Relaxed structures: amorphous Ge0.9Si0.1O1.22N0.52 on GaN

The learned potential PET-MAD made the insulator by melting and quenching. DFT then relaxed each cell, the stacks only partly.

A cell of the glass alone (Ge38N22O51Si4), relaxed in r2SCAN:
115
Lattice="11.2519 -0.1692 -0.0051 -0.1692 11.8165 0.0428 -0.0051 0.0428 12.1108" pbc="T T T"
Ge 10.281 2.374 0.358
N 10.498 4.242 0.394
N 10.864 8.335 0.496
O 1.762 6.595 0.605
N 2.903 3.839 0.774
O 6.142 5.958 0.777
Ge 1.387 8.339 0.883
N 8.049 8.321 0.92
Ge 2.019 2.244 1.07
N 2.72 0.553 1.176
O 5.157 8.637 1.177
O 6.573 2.204 1.288
Ge 6.481 7.536 1.458
Ge 2.29 5.29 1.697
Ge 9.653 8.054 1.85
O 10.07 1.559 1.897
Ge 10.528 4.88 2.086
O 0.941 4.811 2.723
N 1.483 8.773 2.666
Si 2.091 0.481 2.794
O 1.628 2.059 2.799
O 3.292 6.225 2.799
N 10.29 6.547 2.756
O 0.584 11.358 2.802
O 9.335 3.957 2.946
Ge 6.317 2.332 3.04
O 6.678 7.234 3.206
N 9.945 9.292 3.196
Ge 9.372 2.25 3.34
O 6.615 4.085 3.34
Si 0.359 9.89 3.347
Ge 2.58 7.643 3.592
O 7.813 1.589 3.695
N 4.726 2.05 3.698
N 4.128 8.405 4.05
O 2.776 11.724 4.061
Ge 11.062 6.454 4.515
Ge 5.475 7.276 4.476
O 10.402 2.032 4.725
Ge 4.282 0.836 4.87
Ge 6.569 4.493 5.004
N 1.509 7.314 5.034
Ge 9.665 9.06 4.988
O 5.257 11.244 5.025
O 0.281 9.851 5.074
O 10.938 4.889 5.245
Ge 4.441 9.75 5.226
O 8.096 5.259 5.42
N 5.233 5.736 5.38
N 9.885 7.391 5.562
O 5.983 8.69 5.616
Ge -0.006 3.39 5.68
O 1.641 2.883 5.754
O 8.485 9.96 5.888
O 6.429 3.079 6.068
Ge 1.578 8.861 6.094
N 3.07 9.886 6.356
N 3.648 1.01 6.605
Ge 8.737 6.395 6.568
Ge 7.219 9.153 6.864
Ge 2.702 2.49 7.103
Ge 4.635 5.399 7.115
O 10.625 3.139 7.287
O 3.465 4.113 7.3
N 7.71 7.589 7.511
O 0.828 8.511 7.596
Ge 6.626 3.354 7.794
Ge 3.247 11.232 7.829
O 6.187 5.05 7.908
O 6.221 10.111 7.861
O 4.128 6.831 7.976
O 1.459 11.455 8.116
N 9.232 5.688 8.179
Ge 9.614 3.936 8.433
O 8.155 2.942 8.47
O 1.839 2.115 8.631
O 5.346 2.67 8.703
N 4.832 0.081 9.027
O 3.19 9.757 9.001
Ge 1.728 8.849 9.092
O 8.057 -0.05 9.162
Si 1.2 0.703 9.237
Ge 8.248 6.948 9.158
Ge 6.262 11.044 9.382
O 10.84 0.559 9.525
Ge 3.836 6.83 9.732
Si 4.963 1.597 9.833
O 2.163 7.284 9.794
O 10.392 3.668 9.947
N 8.968 8.313 10.141
O 0.418 9.382 10.097
O 6.981 6.5 10.249
Ge 9.306 0.299 10.355
O 1.707 4.571 10.384
O 10.861 6.362 10.441
O 1.996 0.227 10.571
N 4.397 5.291 10.578
O 4.769 8.008 10.627
O 3.804 2.369 10.721
O 6.226 1.253 10.812
Ge 10.611 8.047 10.83
O 6.543 9.903 10.774
Ge 0.079 4.939 10.93
Ge 3.217 4.012 11.064
O 7.002 3.907 11.16
Ge 6.107 5.389 11.244
N 8.929 1.739 11.445
Ge 8.096 9.332 11.391
O 9.174 10.726 11.517
O 4.404 10.979 11.679
Ge 7.223 2.291 11.812
Ge 4.344 9.219 11.812
Ge 2.663 11.284 11.937
O 0.669 2.164 12.019
N 2.511 9.424 12.078

A cell of the glass alone (Ge38N22O51Si4), relaxed in r2SCAN:
115
Lattice="12.1167 -0.1952 -0.0503 -0.1952 12.5629 0.1792 -0.0503 0.1792 11.7675" pbc="T T T"
O 0.853 4.49 0.128
O 4.387 8.316 0.191
O 11.026 10.765 0.316
O 3.783 11.049 0.286
O 0.273 1.375 0.51
Ge 4.47 2.647 0.655
Ge 0.651 11.07 0.698
Ge 9.612 9.89 0.792
O 7.261 5.63 0.899
N 1.456 9.412 0.908
Ge 3.324 9.466 0.905
O 9.869 0.611 1.32
Ge 6.978 3.841 1.475
Ge 11.234 1.687 1.655
N 10.969 3.512 1.795
Ge 0.411 4.649 1.8
O 8.384 2.994 2.037
O 7.781 7.854 2.229
O -0.011 6.32 2.254
N 4.35 2.423 2.449
N 9.089 10.404 2.487
N 0.931 11.381 2.547
O 7.119 12.437 2.537
Ge 6.97 6.285 2.673
N 3.355 9.223 2.732
Ge 8.857 12.269 2.739
O 1.77 4.248 2.817
N 6.093 4.587 2.837
Ge 1.532 9.648 2.776
Ge 9.562 3.984 2.927
O 12.029 1.224 3.15
O 5.461 7.171 3.153
N 8.72 5.588 3.292
Ge 8.073 9.096 3.382
O 4.466 11.953 3.436
Ge 4.058 1.026 3.604
O 6.386 9.879 3.636
Ge 0.9 0.065 3.668
O 0.37 8.761 3.746
Ge 0.121 7.036 3.831
Ge 4.706 8.617 3.789
Ge 6.14 11.667 3.764
Ge 5.03 3.582 3.899
O 9.543 0.414 4.075
O 2.432 0.754 4.188
O 10.184 3.287 4.417
Ge 1.965 4.295 4.596
N 5.117 1.918 4.829
N 3.746 4.54 4.809
Ge 9.211 6.425 4.814
O 1.552 6.487 4.764
O 10.964 6.455 4.869
N 8.566 8.183 4.904
Ge 9.574 1.837 5.175
O -0.017 11.784 5.231
O 6.693 12.207 5.315
N 7.913 2.446 5.563
O 0.821 3.721 5.61
O 6.099 4.488 5.616
O 9.319 10.74 5.683
Ge 6.516 1.264 5.758
O 8.733 5.46 6.225
O 5.111 6.96 6.182
Ge 4.461 8.613 6.183
Ge 10.672 11.788 6.175
Ge 4.59 5.291 6.272
Ge 7.646 4.082 6.352
Ge 9.064 9.15 6.404
N 10.505 0.985 6.451
Ge 1.678 7.055 6.468
N 2.608 8.637 6.621
O 10.657 8.642 6.845
N 5.321 9.845 7.016
O 2.748 5.778 7.071
O 6.428 0.956 7.472
O 0.332 6.913 7.529
O 7.948 8.947 7.735
O 10.789 11.459 7.953
O 7.399 3.757 8.06
N 4.84 4.984 8.102
Si 6.522 9.744 8.145
Ge 10.401 0.522 8.243
Ge 11.505 8.026 8.256
Ge 2.37 9.107 8.395
O 7.12 11.194 8.572
Si 7.256 0.2 8.653
O 0.689 9.378 8.682
Ge 3.399 5.788 8.783
O 8.782 0.734 8.86
Ge 5.903 3.819 8.974
O 3.282 7.554 9.1
O 4.816 2.49 9.19
O 3.853 0.125 9.314
O 11.425 1.214 9.469
O 6.072 9.016 9.553
N 10.664 7.495 9.678
N 3.286 9.906 9.694
O 2.156 5.149 9.761
O 6.413 0.551 10.008
Si 4.894 1.13 10.04
O 7.98 6.691 10.097
Ge 4.547 8.462 10.203
O 1.675 2.629 10.266
Ge 9.146 7.997 10.276
O 5.102 6.696 10.458
Ge 2.911 11.49 10.496
Ge 0.666 1.25 10.602
N 6.38 4.257 10.671
Ge 6.628 6.044 10.947
Si 1.972 4.073 10.952
N 1.242 12.153 10.998
O 4.286 1.32 11.545
N 8.575 9.097 11.545
N 6.125 3.355 11.786
O 3.341 4.033 11.798

A cell of the glass alone (Ge38N22O51Si4), relaxed in r2SCAN:
115
Lattice="12.2413 -0.0602 0.2853 -0.0602 11.6149 0.3391 0.2853 0.3391 11.8492" pbc="T T T"
N 3.313 1.143 0.252
N 3.361 6.052 0.256
Ge 0.082 4.266 0.469
O 1.178 2.906 0.551
O 7.387 10.689 0.68
Ge 5.083 1.247 0.816
N 8.839 1.524 0.982
N 10.529 3.994 0.979
Si 3.232 11.066 1.044
Ge 8.993 11.333 1.059
N 1.114 7.767 1.4
Ge 0.632 9.506 1.358
O 0.753 5.305 1.742
N 8.491 6.455 1.677
O 10.792 7.814 1.663
O 4.725 11.189 1.738
O 1.94 10.606 1.865
Ge 3.962 5.771 1.961
O 5.71 5.78 1.961
N 5.876 2.233 2.143
Ge 9.489 4.969 2.124
Ge 9.051 8.156 2.224
Ge 7.74 2.206 2.286
O 3.6 4.062 2.297
N 9.428 10.055 2.251
Ge 11.961 6.677 2.472
O 8.17 3.868 2.574
Ge 7.038 6.54 2.784
N 7.166 8.362 2.895
Ge 4.769 3.198 3.264
N 10.693 5.558 3.321
O 3.415 6.771 3.313
N 12.115 9.685 3.424
O 8.214 1.312 3.697
O 4.626 9.232 3.732
Ge 10.341 9.925 3.787
O 0.379 6.89 3.973
O 9.703 8.205 4.087
Si 6.256 9.178 4.071
O 5.38 4.417 4.345
Ge 0.569 8.603 4.33
O 3.87 2.2 4.434
N 7.721 5.965 4.438
Ge 3.884 7.859 4.62
O 6.941 10.503 4.724
Ge 11.419 5.32 4.958
O 0.285 4.061 5.098
O 2.244 8.827 5.061
O 9.821 10.927 5.103
Ge 8.199 11.635 5.182
Ge 9.157 6.849 5.282
Ge 6.715 4.815 5.392
O 5.852 8.155 5.371
O 7.371 3.263 5.787
O 10.226 2.619 5.87
O 0.4 1.297 6
Ge 3.412 2.784 6.027
O 3.618 6.991 6.128
N 10.35 5.912 6.201
O 12.126 8.808 6.226
O 8.166 0.797 6.413
Ge 11.851 2.799 6.483
O 8.328 7.834 6.473
Ge 8.658 2.479 6.625
N 6.041 5.7 6.837
Ge 6.675 7.398 6.768
Ge 1.421 8.968 6.772
N 2.985 1.23 6.882
N 3.41 4.119 7.072
Ge 4.211 5.695 7.238
Ge 1.328 0.54 7.3
O 5.311 10.938 7.396
O 1.649 10.462 7.546
Ge 4.377 0.583 7.835
O 1.829 7.76 7.887
O 8.106 10.081 8.006
O 12.14 3.307 8.132
O 8.905 3.12 8.235
O 5.435 1.872 8.356
N 6.244 8.114 8.358
Ge 6.374 9.938 8.416
N 0.299 0.671 8.854
O 8.357 6.059 9.017
N 3.806 6.316 8.991
Si 2.878 7.755 9.142
O 3.818 9.089 9.21
Ge 0.312 2.449 9.288
O 6.479 4.111 9.278
Ge 8.2 4.336 9.294
Ge 8.99 9.968 9.524
O 3.476 11.621 9.598
O 1.962 2.783 9.741
Ge 7.246 7.283 9.689
O 10.733 9.909 9.687
Ge 5.547 2.775 9.885
N 5.876 10.445 10.123
O 8.461 11.576 10.083
Si 4.16 10.289 10.236
O 8.31 8.547 10.372
O 2 7.975 10.457
Ge 4.539 5.703 10.599
Ge 11.677 11.053 10.677
O 11.47 2.841 10.833
N 4.337 3.838 10.803
O 6.155 6.471 10.804
O 8.763 3.92 10.881
Ge 6.968 11.593 11.018
N 6.33 1.619 11.083
O 0.894 5.727 11.065
Ge 2.79 2.898 11.301
O 10.62 0.296 11.371
O 0.53 10.43 11.581
O 3.651 10.236 11.748
Ge 10.014 3.096 11.772
Ge 1.917 6.978 11.889

A cell of the glass alone (Ge38N22O51Si4), relaxed in r2SCAN:
115
Lattice="11.8077 -0.0311 -0.2821 -0.0311 12.0897 0.0308 -0.2821 0.0308 11.1449" pbc="T T T"
O 11.086 2.638 -0.09
Ge 5.411 0.445 0.066
Ge 7.109 3.076 0.075
N 7.054 1.219 0.277
O 4.19 1.661 0.298
Ge 8.265 11.914 0.4
Ge 11.024 6.735 0.641
N 8.667 3.893 0.665
N 0.968 7.174 0.737
N 9.972 8.24 0.948
O 1.622 2.583 1.044
O 3.113 5.393 1.088
O 3.599 8.554 1.115
O 5.35 11.056 1.071
O 6.041 3.817 1.244
O 11.551 0.339 1.407
N 1.227 10.01 1.637
Ge 3.169 2.062 1.708
Ge 1.969 8.337 1.836
Ge 0.126 2.094 1.864
O 10.541 5.674 1.99
O 8.758 11.871 2.109
Ge 9.531 4.231 2.26
O 10.762 3.033 2.468
Ge 5.71 10.78 2.748
Ge 0.206 11.08 2.715
O 3.178 0.662 2.776
N 3.69 3.353 2.819
Ge 3.106 5.149 2.82
Ge 10.206 8.566 2.75
Ge 5.392 3.954 2.884
O 6.918 9.494 3.008
O 10.573 10.232 3.091
O 2.448 7.367 3.236
O 6.413 0.19 3.348
O 4.785 5.588 3.256
O -0.003 7.868 3.315
O 0.956 2.045 3.526
O 4.225 10.333 3.472
Ge 8.132 0.282 3.677
N 8.966 7.692 3.725
O 8.628 1.945 3.907
N 8.786 4.632 3.87
N 1.607 5.051 3.929
O 1.075 11.526 4.114
O 6.255 3.3 4.246
Ge 2.288 0.806 4.317
Ge 1.051 6.792 4.28
Ge 7.373 8.396 4.292
Ge 9.325 6.18 4.648
Ge 1.198 3.42 4.687
Ge 7.913 3.293 4.783
O 6.272 7.112 4.779
O 11.127 6.122 5.014
Ge 4.166 10.572 5.203
O 2.359 2.296 5.422
N 8.569 11.646 5.369
O 3.714 8.964 5.635
N 11.633 3.506 5.661
O 5.815 10.904 5.658
N 3.065 11.877 5.701
O 1.51 7.414 5.85
O 7.852 9.005 5.866
O 8.377 6.17 6.138
Ge 10.114 12.044 6.315
N 0.191 0.308 6.418
Ge 6.634 6.504 6.41
Ge 7.36 10.585 6.396
O 7.866 3.225 6.531
Si 2.545 8.422 6.595
O 9.993 1.64 6.84
Ge -0.143 5.2 6.764
Ge 1.714 11.44 6.843
O 5.79 5.022 6.946
Ge -0.035 2.06 7.077
O 1.636 9.686 7.105
O 1.51 5.129 7.364
O 6.078 7.725 7.533
O 10.725 6.016 7.649
O 9.829 10.788 7.57
O 3.412 7.602 7.694
O 7.063 10.619 8.115
Ge 7.893 3.758 8.202
O 2.236 12.049 8.404
N 1.134 2.621 8.468
O 3.575 3.895 8.538
Si 4.807 7.561 8.546
Si 1.97 4.137 8.581
Ge 5.167 4.611 8.599
O 8.086 5.494 8.554
Ge 9.507 6.517 8.839
N 11.369 0.653 8.91
N 9.356 3.153 9.089
N 8.929 8.19 9.123
Ge 10.389 11.198 9.184
N 6.424 3.482 9.35
Ge 1.331 1.02 9.378
O 5.016 6.16 9.358
Ge 6.097 10.269 9.558
Ge 10.117 1.639 9.717
N 4.906 8.853 9.704
O 5.138 11.75 9.691
O 1.443 4.834 9.954
O 11.449 10.074 9.98
O 2.815 7.306 10.098
N 9.242 0.126 10.21
O 2.431 9.905 10.197
N 10.302 5.771 10.341
Ge 9.715 4.112 10.594
Si 3.427 8.718 10.639
Ge 8.655 8.834 10.716
N 7.448 10.199 10.916
O 1.613 0.271 10.968
Ge 1.877 6.147 10.996
Ge 1.144 10.651 11.081

A cell of the glass alone (Ge38N22O51Si4), relaxed in r2SCAN:
115
Lattice="12.1585 -0.2178 -0.2073 -0.2178 11.7222 0.1433 -0.2073 0.1433 12.3795" pbc="T T T"
O 7.36 1.847 -0.024
O 9.605 6.2 -0.007
N 4.207 1.654 0.267
O 5.262 6.307 0.272
N 9.587 10.149 0.313
O 7.247 8.123 0.705
O 9.808 2.762 0.835
O 11.924 0.615 0.928
O 5.332 3.858 0.92
O 4.695 9.341 0.894
O 0.407 3.825 1.373
Ge 6.492 6.671 1.444
Ge 1.888 4.775 1.542
Ge 1.178 8.027 1.642
Ge 9.461 6.177 1.721
Ge 4.219 2.749 1.853
Ge 10.976 3.447 1.884
O 7.775 5.664 2.009
Ge 9.46 9.414 2.02
O 1.433 6.296 2.23
O 1.503 11.057 2.434
O 10.469 4.995 2.529
N 10.024 7.713 2.546
Ge 4.706 8.776 2.547
N 3.025 3.872 2.639
Ge -0.182 11.603 2.747
O 5.568 7.268 2.802
O 2.991 8.488 2.769
O 7.951 9.862 2.828
O 10.565 10.487 2.898
O 5.486 2.338 3.055
O 10.897 2.274 3.189
N 0.489 8.721 3.411
O 3.38 1.083 3.468
N 5.441 9.837 3.805
Si 2.029 11.698 3.858
N 0.701 0.642 4.128
Ge 11.261 7.779 4.077
Si 7.13 9.577 4.189
Ge 2.066 8.809 4.289
Ge 2.65 4.015 4.434
Ge 4.678 1.791 4.51
Ge -0.076 2.191 4.633
O 0.956 3.608 4.595
N 2.684 10.455 4.847
O 7.612 8.15 4.891
O 2.809 5.629 5.02
O 10.338 8.792 5.225
Ge 4.477 10.497 5.236
O 3.836 3.078 5.335
N 7.132 3.107 5.442
N 8.122 3.569 5.444
O 7.263 10.633 5.428
N -0.009 6.826 5.619
N 5.168 0.514 5.652
Ge 1.873 6.949 5.692
N 11.353 1.993 6.079
Ge 8.93 8.15 6.094
O 9.498 6.561 6.588
N 4.982 9.37 6.588
Ge 11.197 6.207 6.925
Ge 6.72 9.932 6.99
O 1.705 3.57 7.139
O 2.733 7.233 7.217
Ge 10.857 0.822 7.376
Ge 5.315 0.627 7.499
Ge 0 3.327 7.506
O 11.185 4.526 7.459
N 8.236 9.069 7.525
N 9.438 -0.047 7.595
Ge 4.067 8.265 7.726
O 3.691 0.066 7.893
O 6.363 11.242 8.121
O 4.31 4.272 8.195
O 5.467 7.384 8.302
O 5.773 2.043 8.452
O -0.198 7.256 8.496
Si 9.125 10.191 8.53
Ge 2.645 3.857 8.576
O 10.645 9.61 8.731
N -0.179 1.927 8.763
O 3.272 9.117 9.062
O 1.099 10.866 9.199
Si 4.873 3.143 9.255
Ge 2.872 10.772 9.318
O 1.552 4.92 9.406
N 3.294 2.473 9.635
O 9.708 6.652 9.779
Ge 11.404 6.944 9.957
Ge 5.623 7.081 10.027
O 8.342 10.173 9.954
Ge -0.239 10.161 10.056
O 4.131 6.193 10.327
Ge 0.566 1.637 10.403
N 8.722 3.917 10.517
O 7.108 6.388 10.561
O 5.508 8.725 10.649
N 5.367 3.814 10.747
Ge 8.699 5.642 10.857
O -0.122 8.672 10.925
O 11.6 11.444 10.905
O 3.302 11.48 10.864
Ge 2.942 1.41 11.126
Ge 1.053 4.703 11.072
N 9.317 0.911 11.249
O 0.15 3.179 11.163
O -0.065 6.014 11.304
Ge 8.138 11.041 11.45
Ge 8.738 2.641 11.701
Ge 4.281 5.12 11.742
O 6.507 10.912 12.001
Ge 5.615 2.681 12.118
Ge 10.612 0.057 12.183
N 2.463 4.806 12.239
Ge 5.868 9.296 12.228

A periodic stack with two interfaces, and hydrogen caps where the channel is cut (Ga120Ge41H18N146O62Si5), relaxed in r2SCAN:
392
Lattice="9.5674 5.5237 0 -9.5674 5.5237 0 0 0 49.1157" pbc="T T T"
Ga 1.589 2.727 0.012
Ga -6.358 5.489 0.003
Ga -3.203 5.5 0.045
Ga -0.034 5.523 0.029
Ga 1.649 8.275 0.042
Ga -9.508 5.524 0.08
Ga -4.75 8.247 0.094
Ga -1.513 8.276 0.059
N -1.614 4.568 0.636
N 1.574 4.59 0.608
N 4.811 4.578 0.619
N 3.236 7.293 0.601
N 6.427 7.325 0.591
N -3.126 7.375 0.64
N 0.001 1.847 0.663
N -7.922 4.591 0.689
N -4.789 4.573 0.673
N -6.352 7.326 0.678
N 0.054 7.359 0.672
N -1.53 10.098 0.681
Ga -3.18 1.841 2.56
Ga -0.005 1.849 2.598
Ga -7.962 4.604 2.617
Ga -4.792 4.598 2.6
Ga -1.599 4.591 2.586
Ga 1.593 4.604 2.574
Ga 4.785 4.607 2.584
Ga -6.38 7.353 2.611
Ga -3.179 7.367 2.607
Ga 0.01 7.366 2.612
Ga 3.2 7.351 2.564
Ga -1.587 10.125 2.614
N 0 0 3.237
N -4.784 2.762 3.237
N -1.595 2.762 3.237
N 1.595 2.762 3.237
N 4.784 2.762 3.237
N -6.378 5.524 3.237
N -3.189 5.524 3.237
N 0 5.524 3.237
N 3.189 5.524 3.237
N 6.378 5.524 3.237
N -1.595 8.286 3.237
N 1.595 8.286 3.237
Ga 0 0 5.194
Ga -4.784 2.762 5.194
Ga -1.595 2.762 5.194
Ga 1.595 2.762 5.194
Ga 4.784 2.762 5.194
Ga -6.378 5.524 5.194
Ga -3.189 5.524 5.194
Ga 0 5.524 5.194
Ga 3.189 5.524 5.194
Ga 6.378 5.524 5.194
Ga -1.595 8.286 5.194
Ga 1.595 8.286 5.194
N -3.189 1.841 5.835
N 0 1.841 5.835
N 3.189 1.841 5.835
N -7.973 4.603 5.835
N -4.784 4.603 5.835
N -1.595 4.603 5.835
N 1.595 4.603 5.835
N 4.784 4.603 5.835
N 7.973 4.603 5.835
N -3.189 7.365 5.835
N 0 7.365 5.835
N 3.189 7.365 5.835
Ga -3.189 1.841 7.792
Ga 0 1.841 7.792
Ga 3.189 1.841 7.792
Ga -7.973 4.603 7.792
Ga -4.784 4.603 7.792
Ga -1.595 4.603 7.792
Ga 1.595 4.603 7.792
Ga 4.784 4.603 7.792
Ga 7.973 4.603 7.792
Ga -3.189 7.365 7.792
Ga 0 7.365 7.792
Ga 3.189 7.365 7.792
N 0 0 8.432
N -4.784 2.762 8.432
N -1.595 2.762 8.432
N 1.595 2.762 8.432
N 4.784 2.762 8.432
N -6.378 5.524 8.432
N -3.189 5.524 8.432
N 0 5.524 8.432
N 3.189 5.524 8.432
N 6.378 5.524 8.432
N -1.595 8.286 8.432
N 1.595 8.286 8.432
Ga 0 0 10.389
Ga -4.784 2.762 10.389
Ga -1.595 2.762 10.389
Ga 1.595 2.762 10.389
Ga 4.784 2.762 10.389
Ga -6.378 5.524 10.389
Ga -3.189 5.524 10.389
Ga 0 5.524 10.389
Ga 3.189 5.524 10.389
Ga 6.378 5.524 10.389
Ga -1.595 8.286 10.389
Ga 1.595 8.286 10.389
N -3.189 1.841 11.029
N 0 1.841 11.029
N 3.189 1.841 11.029
N -7.973 4.603 11.029
N -4.784 4.603 11.029
N -1.595 4.603 11.029
N 1.595 4.603 11.029
N 4.784 4.603 11.029
N 7.973 4.603 11.029
N -3.189 7.365 11.029
N 0 7.365 11.029
N 3.189 7.365 11.029
H -3.189 1.841 12.049
H 0 1.841 12.049
H 3.189 1.841 12.049
H -7.973 4.603 12.049
H -1.595 4.603 12.049
H 4.784 4.603 12.049
H -3.189 7.365 12.049
H 0 7.365 12.049
H 3.189 7.365 12.049
H -3.189 1.841 16.009
H 0 1.841 16.009
H 3.189 1.841 16.009
H -7.973 4.603 16.009
H -1.595 4.603 16.009
H 4.784 4.603 16.009
H -3.189 7.365 16.009
H 0 7.365 16.009
H 3.189 7.365 16.009
N -3.189 1.841 17.029
N 0 1.841 17.029
N 3.189 1.841 17.029
N -7.973 4.603 17.029
N -4.784 4.603 17.029
N -1.595 4.603 17.029
N 1.595 4.603 17.029
N 4.784 4.603 17.029
N 7.973 4.603 17.029
N -3.189 7.365 17.029
N 0 7.365 17.029
N 3.189 7.365 17.029
Ga 0 0 17.669
Ga -4.784 2.762 17.669
Ga -1.595 2.762 17.669
Ga 1.595 2.762 17.669
Ga 4.784 2.762 17.669
Ga -6.378 5.524 17.669
Ga -3.189 5.524 17.669
Ga 0 5.524 17.669
Ga 3.189 5.524 17.669
Ga 6.378 5.524 17.669
Ga -1.595 8.286 17.669
Ga 1.595 8.286 17.669
N 0 0 19.626
N -4.784 2.762 19.626
N -1.595 2.762 19.626
N 1.595 2.762 19.626
N 4.784 2.762 19.626
N -6.378 5.524 19.626
N -3.189 5.524 19.626
N 0 5.524 19.626
N 3.189 5.524 19.626
N 6.378 5.524 19.626
N -1.595 8.286 19.626
N 1.595 8.286 19.626
Ga -3.189 1.841 20.266
Ga 0 1.841 20.266
Ga 3.189 1.841 20.266
Ga -7.973 4.603 20.266
Ga -4.784 4.603 20.266
Ga -1.595 4.603 20.266
Ga 1.595 4.603 20.266
Ga 4.784 4.603 20.266
Ga 7.973 4.603 20.266
Ga -3.189 7.365 20.266
Ga 0 7.365 20.266
Ga 3.189 7.365 20.266
N -3.189 1.841 22.223
N 0 1.841 22.223
N 3.189 1.841 22.223
N -7.973 4.603 22.223
N -4.784 4.603 22.223
N -1.595 4.603 22.223
N 1.595 4.603 22.223
N 4.784 4.603 22.223
N 7.973 4.603 22.223
N -3.189 7.365 22.223
N 0 7.365 22.223
N 3.189 7.365 22.223
Ga 0 0 22.863
Ga -4.784 2.762 22.863
Ga -1.595 2.762 22.863
Ga 1.595 2.762 22.863
Ga 4.784 2.762 22.863
Ga -6.378 5.524 22.863
Ga -3.189 5.524 22.863
Ga 0 5.524 22.863
Ga 3.189 5.524 22.863
Ga 6.378 5.524 22.863
Ga -1.595 8.286 22.863
Ga 1.595 8.286 22.863
N 0 0 24.82
N -4.784 2.762 24.82
N -1.595 2.762 24.82
N 1.595 2.762 24.82
N 4.784 2.762 24.82
N -6.378 5.524 24.82
N -3.189 5.524 24.82
N 0 5.524 24.82
N 3.189 5.524 24.82
N 6.378 5.524 24.82
N -1.595 8.286 24.82
N 1.595 8.286 24.82
Ga 3.176 1.871 25.427
Ga -7.992 4.622 25.384
Ga -4.776 4.6 25.432
Ga -0.007 7.365 25.426
Ga 0.008 1.832 25.479
Ga -1.609 4.608 25.461
Ga 1.582 4.606 25.504
Ga 4.788 4.632 25.482
Ga 6.382 7.35 25.539
Ga -3.167 7.351 25.498
Ga 3.172 7.364 25.47
Ga -1.583 10.118 25.507
N -7.991 4.735 27.257
N -0.012 7.37 27.319
N 0.013 1.846 27.374
N 3.176 1.975 27.395
N -4.831 4.598 27.357
N -1.695 4.653 27.391
N 3.099 7.381 27.428
N -1.578 10.055 27.428
N 1.522 4.646 27.501
N 4.771 4.673 27.474
N -3.201 7.331 27.516
N 6.343 7.326 27.608
Ga -6.42 5.609 27.778
Ga 4.818 2.824 27.857
Ga 1.497 8.441 27.903
Ga -0.132 5.583 27.981
Ga 4.691 8.296 28.02
Ga -1.563 2.776 28.085
Ga 1.507 2.799 28.13
Ga -3.278 5.465 28.171
Ga 3.132 5.562 28.151
Ga -1.57 8.24 28.234
Ga -0.041 11 28.193
Ga 6.478 5.388 28.265
O 0.659 9.284 29.35
O -0.946 0.779 29.647
O -6.423 5.782 29.62
O -1.016 3.515 29.665
O 6.553 4.057 29.706
O -1.025 7.225 29.768
O 3.925 8.559 29.787
O -3.715 5.114 29.953
N 1.505 2.717 30.111
N 3.139 5.564 30.067
Ge -5.271 4.654 30.548
Ge -0.382 2.165 30.637
Ge 0.151 8.221 30.714
Ge 2.539 4.105 31.036
Ge 3.064 7.208 30.975
Ge -7.043 6.773 31.059
Ge 7.028 4.121 31.438
O 0.839 0.843 31.638
N 3.578 2.669 31.572
N 1.566 7.766 31.644
N -0.754 9.389 31.774
N -6.144 5.326 31.968
O 6.439 5.68 31.965
O -1.384 2.418 32.077
O 4.402 7.628 32.058
O -3.269 8.336 32.392
O 1.98 4.853 32.539
Ge 0.206 10.574 32.772
Ge -4.894 8.219 33.016
Ge 7.307 6.769 33.06
Ge -6.29 5.257 33.773
Ge 4.475 7.788 33.803
N 8.514 5.735 33.909
O 4.362 4.144 33.971
Ge 2.852 5.052 34.065
N -8.094 5.25 34.15
O -3.398 1.994 34.151
N -5.303 6.832 34.205
O -5.41 3.879 34.39
O 3.302 6.694 34.473
Ge 0.148 0.542 35.245
O 1.812 4.489 35.319
O 0.087 2.269 35.578
Ge -4.962 7.038 35.932
O -6.045 5.831 36.593
N -3.887 8.176 36.689
O -0.169 10.748 36.749
Ge 2.101 4.876 37.039
Ge -0.311 3.05 37.114
O -1.395 4.439 37.104
O -4.147 4.155 37.157
O 6.524 5.425 37.22
O 2.902 8.801 37.15
O 1.234 6.4 37.342
Si -5.679 4.502 37.532
N 3.727 5.302 37.484
Ge 5.16 4.371 37.626
O 1.206 3.556 37.813
Ge 8.102 5.744 37.847
O -1.225 1.939 38.09
Ge -2.773 4.567 38.178
Ge 2.136 7.605 38.181
Si -3.039 7.823 38.227
O -1.551 8.444 38.232
O -3.11 6.263 38.548
O 5.585 3.362 39.074
O -5.917 4.972 39.054
O 0.896 8.563 39.115
O 8.404 5.241 39.497
O -3.052 3.715 39.652
O 2.938 7.387 39.73
Ge -0.75 9.056 39.766
O -1.05 5.109 40.467
Ge -5.748 5.213 40.773
Ge 1.815 8.407 40.832
O 2.892 4.338 40.896
O -1.531 7.896 40.863
N -7.032 6.577 41.104
Ge -2.619 4.533 41.216
N 0.449 9.663 41.261
O -4.17 5.492 41.408
Ge -8.7 5.834 41.359
Ge -0.734 6.484 41.539
O -6.455 3.85 41.594
Ge 2.871 2.761 41.706
N 1.086 6.854 41.663
Ge 2.555 5.769 41.882
O -2.823 2.996 42.149
O 3.961 6.846 42.145
N -0.103 1.547 42.198
Ge -1.856 1.664 42.571
O 4.37 2.634 42.596
O 6.907 5.646 42.618
N -1.894 5.623 42.74
O 1.735 3.264 42.931
Ge 0.578 2.306 43.83
N 2.632 5.624 43.83
Ge 3.828 7.037 43.911
Ge -2.85 5.799 44.247
Si -4.936 8.171 44.173
Ge 6.502 5.274 44.29
O -1.242 2.056 44.368
O 5.776 3.723 44.483
N -4.498 6.585 44.721
O 1.366 1.01 44.766
Ge 1.164 5.418 44.75
N 5.453 6.689 44.771
N 3.694 8.676 44.793
O 8.097 4.862 44.948
N 0.286 3.911 44.972
O 3.361 3.077 45.129
N -2.918 4.142 45.116
O -1.889 6.84 45.311
O 0.653 6.939 45.418
Ge -4.14 2.844 45.562
Ge -1.344 3.447 45.632
Si -0.711 6.991 46.355
Ge 1.474 0.9 46.514
Ge -4.825 6.336 46.492
Ge 3.108 9.017 46.521
Ge -1.306 10.223 46.65
Si 3.157 3.366 46.703
N -6.455 5.44 46.997
O -1.556 2.687 47.175
N -4.876 2.911 47.233
O 3.181 4.878 47.245
O -1.098 8.407 47.212
N 1.78 2.531 47.256
O 6.714 5.081 47.34
N -9.44 5.525 47.308
O -5.051 8.034 47.305
O 1.712 8.4 47.328
O -3.5 5.754 47.391
O -0.53 5.787 47.398
Ga -1.566 2.748 49.023
Ga 3.198 5.453 49.04
Ga -4.723 2.728 49.067
Ga 6.437 5.471 49.11
